Relaxed structures: amorphous Hf41Ta37Ge22 oxide

A learned potential made each cell by melting and quenching, and DFT then relaxed it at 0 K.

A cell of the glass, with its volume free (Ge7Hf13O70Ta12), relaxed in r2SCAN+rVV10:
102
Lattice="11.0769 0 0 0 11.0769 0 0 0 11.0769" pbc="T T T"
O 8.116 9.765 0.354
O 5.145 5.571 0.475
Ge 10.029 7.119 0.53
O 3.406 8.22 0.915
O 1.304 10.853 0.97
O 0.161 8.177 1.054
O 5.501 9.971 1.07
O 0.834 2.854 1.165
O 9.261 2.314 1.325
O 8.475 6.942 1.328
Ta 3.216 6.325 1.4
O 2.713 4.442 1.471
Hf 10.788 1.112 1.674
Hf 1.687 9.122 1.843
O 7.44 4.721 2.022
O 3.449 1.621 2.104
Ge 5.745 4.979 2.13
O 6.741 0.92 2.183
Hf 7.71 10.194 2.223
Hf 7.713 2.7 2.373
Hf 4.676 0.093 2.482
O 1.855 6.845 2.518
Ta 2.086 2.822 2.744
O 5.53 3.292 2.764
O 4.579 6.075 2.828
O 9.535 10.999 2.752
O 10.375 6.45 3.11
Ge 8.709 6.969 3.083
O 3.19 9.932 3.069
O 0.838 1.563 3.313
O 8.73 8.713 3.251
O 6.003 9.7 3.518
O 1.077 4.383 3.571
O 0.674 9.348 3.576
O 8.312 2.626 4.195
Ta 0.781 6.029 4.23
Ge 4.854 2.653 4.349
O 3.239 3.227 4.303
O 5.143 0.893 4.355
O 7.729 6.366 4.389
Hf 10.028 9.855 4.62
O 2.23 7.425 4.851
Hf 2.326 9.7 4.945
O 7.933 10.608 4.882
O 2.388 0.533 5.302
Ta 5.96 10.09 5.367
O 10.097 0.665 5.501
O 5.939 3.296 5.528
O 10.617 5.686 5.638
Hf 8.262 1.365 5.655
O 9.405 8.183 5.683
O 4.236 9.525 5.73
O 4.722 5.864 5.879
O 1.952 5.193 5.988
Ge 3.144 6.505 6.05
O 0.605 9.878 6.041
Ta 7.981 7.116 6.192
O 6.691 8.464 6.2
Hf 0.868 0.834 6.492
O 0.325 2.868 6.536
O 6.438 0.497 6.69
O 7.332 5.292 6.949
Ta 5.526 4.493 7.049
Ta 0.438 4.597 7.106
O 3.853 3.462 7.311
O 2.828 7.488 7.414
O 8.558 1.987 7.55
O 2.331 0.812 8.02
O 9.743 4.99 8.022
O 6.392 3.071 8.141
O 8.488 7.399 8.119
O 0.46 6.732 8.213
O 10.975 0.396 8.325
Ta 6.56 0.985 8.586
O 5.141 5.585 8.644
O 1.455 4.259 8.659
O 8.28 10.751 8.664
Ta 3.267 2.396 8.755
Hf 8.236 3.777 8.76
Ge 9.929 6.569 8.95
O 4.799 1.366 9.115
Ta 2.103 7.442 9.159
Ta 9.541 1.124 9.334
O 6.003 10.211 9.352
O 3.904 7.967 9.535
O 9.926 2.933 9.554
O 1.326 9.043 9.556
Hf 7.858 9.027 9.665
Hf 1.357 0.025 9.909
O 7.649 1.818 9.935
O 1.684 2.022 10.03
O 7.547 5.156 10.001
Ge 6.039 6.033 10.06
O 9.615 8.005 10.086
O 3.532 3.606 10.173
O 6.348 7.766 10.272
O 3.345 10.606 10.377
Ta 4.665 9.374 10.537
O 10.458 5.726 10.574
Hf 1.651 3.979 10.735
O 2.218 6.145 10.659
O 10.446 0.371 10.786

A cell of the glass, with its volume free (Ge7Hf13O70Ta12), relaxed in r2SCAN+rVV10:
102
Lattice="10.9743 0 0 0 10.9743 0 0 0 10.9743" pbc="T T T"
O 3.856 2.277 0.137
O 0.963 6.473 0.289
O 2.668 8.214 0.332
O 5.899 0.262 0.404
O 2.78 10.887 0.384
O 4.334 6.334 0.454
O 0.181 9.564 0.476
O 10.944 1.353 0.59
O 0.007 3.953 0.638
Ta 1.441 2.837 0.737
Hf 7.033 9.662 0.709
O 9.197 5.978 0.788
O 8.779 10.826 1.073
O 2.5 4.316 1.242
O 5.15 8.8 1.284
Hf 4.345 0.837 1.428
Hf 2.651 6.246 1.58
O 8.622 8.47 1.78
Hf 2.102 9.522 1.857
Ge 8.476 6.719 2.106
O 2.193 1.817 2.24
Ta 10.049 9.878 2.207
O 6.79 6.446 2.491
O 0.261 8.259 2.583
O 6.664 9.889 2.848
O 3.612 10.482 2.828
O 5.162 1.832 2.934
O 3.084 7.997 2.851
O 0.734 10.702 2.863
O 3.929 5.446 3.423
Hf 4.833 8.952 3.354
O 10.402 2.047 3.546
O 1.38 5.927 3.492
O 9.361 6.315 3.57
Ge 0.005 6.968 3.759
O 9.165 10.45 3.767
Ta 1.206 1.53 3.891
Hf 5.802 5.725 4.002
O 6.542 3.878 4.141
Ge 7.445 10.406 4.361
O 1.572 3.306 4.473
Ta 5.731 2.314 4.571
O 7.447 1.24 4.704
O 5.443 7.576 4.799
O 8.952 3.812 4.943
Hf 2.6 4.911 4.916
O 5.45 10.353 4.889
O 2.737 1 5.079
O 4.138 3.304 5.246
Hf 9.449 1.87 5.284
O 10.739 7.798 5.261
O 0.222 0.632 5.424
O 7.722 9.345 5.695
O 6.894 5.81 5.911
Ge 8.417 4.875 6.169
O 5.233 1.436 6.326
O 4.129 5.76 6.339
O 1.508 6.082 6.318
Ta 3.311 1.98 6.557
O 1.512 9.109 6.624
Ge 5.171 10.537 6.638
O 10.571 2.857 6.706
O 9.083 0.298 6.85
O 4.428 8.735 6.799
O 9.646 5.939 6.859
Ta 5.616 7.142 6.881
Ta 0.086 7.22 7.038
O 2.397 3.685 7.062
Hf 0.179 10.723 7.2
O 7.791 3.615 7.312
O 10.033 8.958 7.448
O 3.555 10.896 7.378
O 1.684 1.342 7.596
O 7.113 7.939 7.638
Ta 8.148 9.699 7.615
Ge 2.861 9.097 7.806
O 6.435 10.569 7.82
Hf 2.882 5.61 8.012
Ta 0.613 3.033 8.215
O 2.12 7.494 8.479
O 4.089 1.98 8.553
O 4.742 6.842 8.608
O 0.996 4.902 8.74
O 10.601 0.996 8.821
O 1.479 10.013 8.957
O 10.591 7.149 9.089
O 9.995 3.539 9.219
Ta 7.959 3.639 9.188
O 3.917 9.378 9.335
Hf 2.809 0.55 9.441
O 3.578 4.593 9.499
O 8.335 5.359 9.53
O 8.57 10.19 9.506
Ge 4.492 3.202 9.779
O 6.156 3.569 9.778
O 1.695 2.33 9.852
Hf 0.931 8.207 10.177
O 8.292 2.053 10.328
Hf 10.371 5.386 10.283
O 6.525 8.286 10.307
Ta 9.588 0.757 10.422
Ta 4.698 7.911 10.482

A cell of the glass, with its volume free (Ge7Hf13O70Ta12), relaxed in r2SCAN+rVV10:
102
Lattice="11.106 0 0 0 11.106 0 0 0 11.106" pbc="T T T"
O 6.546 1.777 0.045
O 7.936 5.718 0.028
Hf 7.778 3.529 0.304
O 2.271 6.06 0.445
O 10.509 6.504 0.395
Ge 7.531 0.365 0.5
O 3.143 10.865 0.486
O 8.921 1.536 0.645
O 0.787 1.691 0.716
Hf 2.741 1.605 1.174
O 8.649 8.396 1.151
O 3.106 3.821 1.489
O 6.196 3.769 1.511
Ta 4.003 6.286 1.454
Ta 8.795 6.56 1.491
Ge 10.442 1.28 1.563
Ta 0.722 6.472 1.714
O 8.817 4.395 1.851
O 4.002 8.061 1.969
O 7.255 10.64 2.007
O 10.493 10.729 2.082
O 0.512 4.465 2.168
O 0.956 8.282 2.183
O 4.402 1.525 2.608
O 7.359 7.028 2.751
O 9.928 2.225 2.948
O 4.93 5.413 2.917
O 2.438 6.202 2.888
O 10.202 6.264 2.941
Ta 7.699 8.926 2.861
Ta 5.234 3.258 2.966
O 2.007 1.975 3.136
Ta 9.983 4.07 3.353
Hf 1.975 4.005 3.465
Hf 2.718 8.435 3.543
O 1.828 10.409 3.502
Ta 11.046 9.748 3.629
O 9.32 8.812 3.707
Hf 3.222 0.726 4.236
O 6.44 2.841 4.257
O 3.823 3.779 4.315
O 6.6 9.356 4.356
O 3.904 9.868 4.478
O 0.333 3.464 4.641
O 8.871 4.549 4.731
O 0.881 8.193 4.678
Ta 4.394 5.701 4.903
O 3.775 7.428 4.921
O 1.622 5.495 4.971
O 10.443 10.753 4.989
O 5.165 0.727 5.239
O 6.141 5.856 5.24
Ge 5.411 10.046 5.415
O 2.472 1.602 5.854
Ta 0.659 6.699 5.984
O 8.203 0.956 6.125
Hf 7.905 5.518 6.189
O 9.894 6.686 6.237
Hf 6.53 2.05 6.252
O 7.649 7.578 6.421
O 3.66 4.991 6.527
Hf 0.568 3.027 6.626
O 11.09 1.195 6.778
O 6.971 3.886 6.756
Ta 9.674 11.019 6.879
O 5.411 9.753 7.086
O 1.822 7.628 7.151
O 10.358 9.212 7.197
O 0.502 5.058 7.295
Ge 3.018 1.563 7.545
O 4.721 2.08 7.547
O 9.795 3.411 7.49
O 8.091 9.842 7.629
Ta 8.865 8.008 7.705
O 1.978 2.863 8.106
Ge 3.932 5.562 8.117
O 5.37 6.492 8.11
O 2.717 0.049 8.349
O 8.444 5.869 8.273
O 7.108 1.853 8.365
Ge 8.826 2.297 8.55
O 9.554 0.735 8.671
Hf 10.331 5.018 8.879
O 10.816 7.083 8.907
Ge 1.431 7.537 8.864
Hf 6.422 9.795 8.881
O 2.516 6.072 9.092
O 4.125 4.199 9.201
O 7.488 7.979 9.221
O 5.09 0.248 9.52
Hf 5.35 2.403 9.516
Hf 6.626 6.149 9.618
O 6.548 4.058 9.846
O 1.997 8.877 9.77
O 4.788 8.867 9.76
O 9.144 3.46 9.861
Ta 3.487 10.2 9.868
O 0.589 4.296 10.098
O 7.659 10.411 10.31
Hf 2.47 4.23 10.431
O 3.458 2.327 10.543
O 5.147 6.226 11.102

A cell of the glass, with its volume free (Ge7Hf13O70Ta12), relaxed in r2SCAN+rVV10:
102
Lattice="11.1038 0 0 0 11.1038 0 0 0 11.1038" pbc="T T T"
O 6.897 7.526 0.152
O 0.28 9.738 0.214
Ge 9.636 10.321 0.279
O 4.192 7.601 0.433
O 4.828 0.084 0.504
O 6.574 2.991 0.503
Ta 8.817 3.738 0.725
O 10.607 4.29 0.87
O 7.958 5.28 1.178
Ta 1.249 5.014 1.343
O 9.475 7.515 1.336
O 1.9 7.857 1.389
O 2.31 0.271 1.507
O 1.891 3.367 1.838
Ta 7.69 7.256 1.791
O 9.757 10.214 2.046
O 8.524 2.48 2.08
O 3.065 5.541 2.089
Hf 0.085 8.331 2.091
O 4.496 2.08 2.325
Ta 4.012 0.127 2.355
Hf 3.772 7.515 2.484
Hf 6.58 2.394 2.564
O 5.661 4.195 2.602
O 0.374 6.186 2.642
O 7.331 8.926 2.601
O 4.305 9.427 2.663
Hf 3.613 3.796 2.931
O 5.689 6.771 2.862
O 6.175 0.389 3.087
O 0.984 9.654 3.287
O 8.059 6.224 3.608
O 0.285 1.051 3.883
O 10.164 8.215 3.897
Ge 6.95 10.077 3.874
O 3.134 0.478 4.037
Ta 10.54 10.429 3.97
O 9.872 4.165 4.081
Ta 6.291 5.382 4.074
Hf 10.066 6.175 4.077
O 2.976 7.195 4.263
O 7.225 3.487 4.396
O 2.486 3.117 4.535
O 8.557 10.526 4.505
Ge 1.819 1.452 4.634
O 4.437 4.789 4.641
O 5.964 9.348 5.085
Ge 8.868 3.354 5.227
O 9.4 1.825 5.761
O 6.532 5.917 5.847
O 10.816 5.909 5.86
O 10.69 10.283 5.869
O 7.01 0.8 6.014
Ge 2.711 7.267 5.969
O 1.305 8.276 6.182
O 1.653 1.336 6.342
Hf 3.57 3.938 6.289
O 4.788 2.365 6.437
Hf 8.879 0.028 6.607
O 8.704 4.435 6.734
O 2.427 5.686 6.748
O 4.011 8.085 6.759
Hf 5.643 9.088 7.036
O 7.669 9.498 7.221
Ta 6.106 1.517 7.43
Ta 10.118 5.676 7.571
O 10.056 7.648 7.553
Ta 0.413 9.158 7.598
O 4.679 4.859 7.664
Hf 6.794 5.311 7.733
O 5.115 10.962 7.701
O 2.333 3.266 7.9
O 1.434 10.637 8.06
O 10.699 1.876 8.249
O 6.499 7.441 8.164
O 9.862 10.035 8.237
O 8.088 1.056 8.277
Ta 1.516 1.46 8.25
O 6.628 3.314 8.25
O 0.43 5.106 8.571
Hf 8.498 8.369 8.648
O 8.541 6.137 8.663
Hf 2.546 5.053 8.884
O 1.036 8.129 9.058
O 3.184 1.048 9.158
O 3.521 6.795 9.218
Ge 9.332 1.712 9.329
O 5.22 9.208 9.378
O 5.662 1.491 9.506
O 6.162 5.29 9.811
Ta 4.516 10.964 9.779
O 8.872 3.294 9.956
Ta 5.625 3.438 10.026
Hf 5.41 7.238 9.993
O 0.92 1.204 10.224
O 3.836 3.86 10.183
O 8.675 9.246 10.443
O 2.808 9.897 10.366
Hf 2.368 7.844 10.525
O 1.724 5.724 10.743
O 9.357 0.867 10.891
Ge 1.582 10.993 11.088

A cell of the glass, with its volume free (Ge7Hf13O70Ta12), relaxed in r2SCAN+rVV10:
102
Lattice="11.2237 0 0 0 11.2237 0 0 0 11.2237" pbc="T T T"
Hf 3.236 9.175 0.003
Ge 8.233 2.384 0.135
O 3.832 7.013 0.101
O 10.172 8.584 0.056
Hf 0.739 0.926 0.287
O 6.501 2.132 0.438
Ge 7.399 5.364 0.361
O 10.738 5.681 0.547
Hf 4.672 2.974 0.592
O 0.329 2.852 0.815
O 1.585 7.983 0.828
O 7.583 10.858 0.983
O 2.251 4.728 1.134
O 10.479 11.106 1.219
O 3.875 1.406 1.507
Ta 10.806 7.599 1.477
O 9.01 2.228 1.64
Ta 2.608 6.495 1.594
Ta 0.379 4.352 1.93
O 3.526 9.738 1.913
O 7.254 5.42 2.044
O 9.168 7.163 2.2
O 1.484 0.463 2.346
O 4.817 3.996 2.312
Ge 3.21 0.12 2.468
O 0.849 6.299 2.545
Ge 7.445 11.209 2.661
O 11.042 8.865 2.94
O 3.741 6.782 3.012
O 9.958 4.256 3.055
O 6.882 1.528 3.252
O 6.442 9.896 3.286
Hf 10.948 10.989 3.263
O 1.386 3.756 3.447
O 8.968 0.061 3.548
Hf 8.6 5.805 3.532
Hf 8.732 2.402 3.603
O 10.74 1.759 4.007
Ta 5.527 4.126 4.009
O 7.444 3.989 4.088
O 3.883 0.018 4.158
O 1.98 7.792 4.543
Ge 5.348 10.246 4.558
Ge 0.788 2.757 4.747
O 10.097 6.801 4.717
O 4.734 2.742 4.839
O 7.425 6.658 4.858
O 0.368 10.141 4.946
O 4.743 5.532 4.995
Ta 3.746 7.199 4.993
Ta 0.177 8.256 4.961
O 4.814 8.713 5.138
O 2.021 1.644 5.18
O 8.507 2.199 5.68
O 5.782 0.138 5.833
Hf 3.765 1.318 6.008
O 0.198 3.667 6.132
O 9.694 8.784 6.11
Hf 8.65 6.99 6.336
O 8.945 4.933 6.484
O 0.656 7.6 6.746
O 3.186 7.138 6.764
O 8.667 11.162 6.878
Ta 7.141 1.024 7.106
Ta 9.347 3.203 7.057
O 5.368 2.106 7.264
O 7.258 8.201 7.34
O 2.859 3.019 7.428
Ge 9.882 10.007 7.373
O 0.342 10.316 7.546
O 3.059 0.285 7.555
O 10.676 1.815 7.606
O 7.889 2.563 8.086
Hf 0.877 2.985 8.136
Ta 1.818 7.389 8.207
O 5.28 4.608 8.421
O 9.009 6.743 8.411
O 6.559 0.106 8.548
Ta 4.342 2.98 8.624
O 10.536 4.141 8.731
Hf 1.648 10.961 8.842
O 2.919 6 8.948
O 9.315 9.342 8.888
Ta 7.618 8.012 9.135
O 2.363 8.946 9.153
O 0.433 6.702 9.297
O 5.833 7.173 9.405
O 1.52 1.763 9.565
Hf 10.038 5.726 9.831
Ta 4.597 5.828 9.802
O 4.818 1.677 9.954
O 11.008 11.213 9.989
O 8.468 1.045 10.269
O 3.678 3.925 10.282
O 7.406 9.53 10.258
Hf 6.268 0.134 10.525
O 8.17 6.641 10.672
O 4.856 10.054 10.673
O 8.472 4.09 10.827
Hf 9.352 10.387 10.796
O 2.177 10.844 10.923
O 5.778 4.868 11.111

A cell of the glass, with its volume free (Ge7Hf13O70Ta12), relaxed in r2SCAN+rVV10:
102
Lattice="10.9366 0 0 0 10.9366 0 0 0 10.9366" pbc="T T T"
O 10.849 6.875 0.014
Hf 2.62 2.651 0.283
O 1.981 10.586 0.721
O 3.54 8.506 0.898
O 8.137 10.102 0.92
O 6.477 1.887 1.11
O 2.084 5.945 1.127
O 8.41 5.895 1.145
Hf 5.482 3.652 1.165
Ge 9.909 9.582 1.209
O 1.016 2.347 1.434
O 8.936 3.117 1.392
Hf 8.138 1.24 1.657
O 3.654 3.344 1.816
Ta 0.372 6.418 1.811
O 10.773 4.613 1.886
O 10.053 0.126 2.148
O 5.128 5.732 2.11
Ge 2.955 9.825 2.121
O 4.191 0.193 2.209
O 10.028 8.151 2.17
Hf 3.482 6.835 2.256
O 6.761 3.991 2.786
Hf 8.678 4.782 2.85
Ta 0.702 3.078 3.144
O 1.564 7.18 3.11
O 7.037 0.743 3.347
O 1.551 9.954 3.261
O 3.629 8.643 3.363
Ge 5.236 0.51 3.553
O 10.124 6.123 3.649
O 7.6 6.58 3.602
O 9.795 3.261 3.786
O 0.858 1.508 4.059
O 1.854 4.137 4.145
Hf 5.862 5.461 4.05
Hf 10.829 10.673 4.149
O 3.873 6.199 4.241
O 8.717 9.592 4.154
Ta 9.16 7.603 4.36
O 9.229 1.1 4.712
O 4.614 1.662 4.664
O 5.77 10.144 4.666
Hf 1.972 8.291 4.804
O 10.853 8.557 4.783
O 7.853 4.288 4.976
Ta 7.681 10.812 5.203
O 4.79 4.064 5.305
Ta 8.898 2.906 5.574
Hf 2.844 5.094 5.583
O 7.156 1.7 5.93
O 6.059 6.537 5.866
O 1.751 6.635 5.87
O 0.644 10.643 6.044
O 10.447 3.929 6.12
O 8.682 7.174 6.07
O 3.209 9.012 6.163
Ta 5.293 2.455 6.348
O 7.176 9.383 6.386
Hf 5.024 9.446 6.52
O 8.968 0.063 6.938
O 5.014 0.36 7.125
Ge 5.906 5.456 7.216
O 6.423 3.801 7.253
O 4.101 5.499 7.416
Ge 10.664 10.211 7.428
O 1.688 4.459 7.588
O 4.076 2.526 7.734
O 9.113 2.66 7.664
Hf 7.823 8.013 7.728
O 9.827 8.659 7.728
Ta 10.795 4.226 7.955
O 10.385 5.992 8.193
O 5.621 8.514 8.214
O 6.97 6.224 8.399
O 1.048 9.218 8.503
Ta 8.44 1.044 8.582
O 10.742 0.456 8.78
O 6.673 1.422 8.76
Ta 2.922 5.593 8.974
O 1.643 6.911 9.014
Hf 4.542 0.99 9.109
O 8.003 9.981 9.06
Ta 10.798 7.665 9.238
O 3.334 10.042 9.287
O 2.318 1.355 9.564
O 8.762 7.469 9.581
O 0.086 3.328 9.727
O 8.723 4.512 9.796
Ta 1.496 10.609 9.832
O 4.185 6.592 9.898
Hf 4.534 8.535 10.009
O 2.582 4.264 10.154
O 8.924 1.544 10.434
Ta 7.604 5.993 10.425
O 5.571 10.378 10.412
O 4.542 2.342 10.542
Ge 7.124 9.572 10.508
O 6.136 4.88 10.649
O 10.737 9.447 10.602
Ge 9.559 3.248 10.684
O 6.493 7.932 10.766
